HgInBiSe (R3m)

HgInBiSe was derived from HgInAsSe (R3m; itself a constructed crystal) by replacing As by Bi.

How was it computed?
Structure relaxed by r2SCAN in the program VASP. Relaxed separately: PBEsol (VASP), the machine-learned potential PET-OMAD-S and LDA (GPAW).

Computing times, on virtual CPUs of a shared Intel Xeon server
Method | k-points | One run
r2SCAN (VASP) | 10×10×10 | not given
PBEsol (VASP) | 10×10×10 | not given
LDA (GPAW) | 10×10×10 | 3.4 min on 6 CPUs
HSE06 (VASP) | 10×10×10 | not given
PET-OMAD-S | n/a | under 1 s on 1 CPU
One run is the wall time to compute the 4-atom cell from scratch, at fixed geometry with those k-points, plus any analysis of its bands, orbitals and charges, which differs between methods. HSE06 (VASP) takes its exact exchange from every second k-point along each axis.

The density of states is a broadened average over interpolated bands, and can be 20% or more from the value at the Fermi level itself.

Where are the atoms?
{"space_group": "R3m (No. 160, hexagonal axes)", "abc_angstrom": [4.636, 4.636, 22.205], "angles": [90, 90, 120], "sites": [["Bi", "3a", 0, 0, 0.8796], ["Se", "3a", 0, 0, 0.3816], ["In", "3a", 0, 0, 0.5], ["Hg", "3a", 0, 0, 0.0075]]}

What does the calculation predict?
Property | Method and value
Formation energy (eV/atom) | r2SCAN gives −0.172, PBEsol gives −0.075, PET-OMAD-S gives −0.079, LDA gives −0.091
Volume per atom (Å³) | r2SCAN gives 34.44, PBEsol gives 33.60, PET-OMAD-S gives 33.42, LDA gives 32.22
Bulk modulus (GPa) | PET-OMAD-S gives 38
Density of states at E_F (states/eV per atom) | r2SCAN gives 0.07, PBEsol gives 0.12, LDA gives 0.11

It has no band gap in r2SCAN. It has none in HSE06 either.

What is known of its stability?
At 0 K, PET-OMAD-S finds a vibration that is very soft or unstable.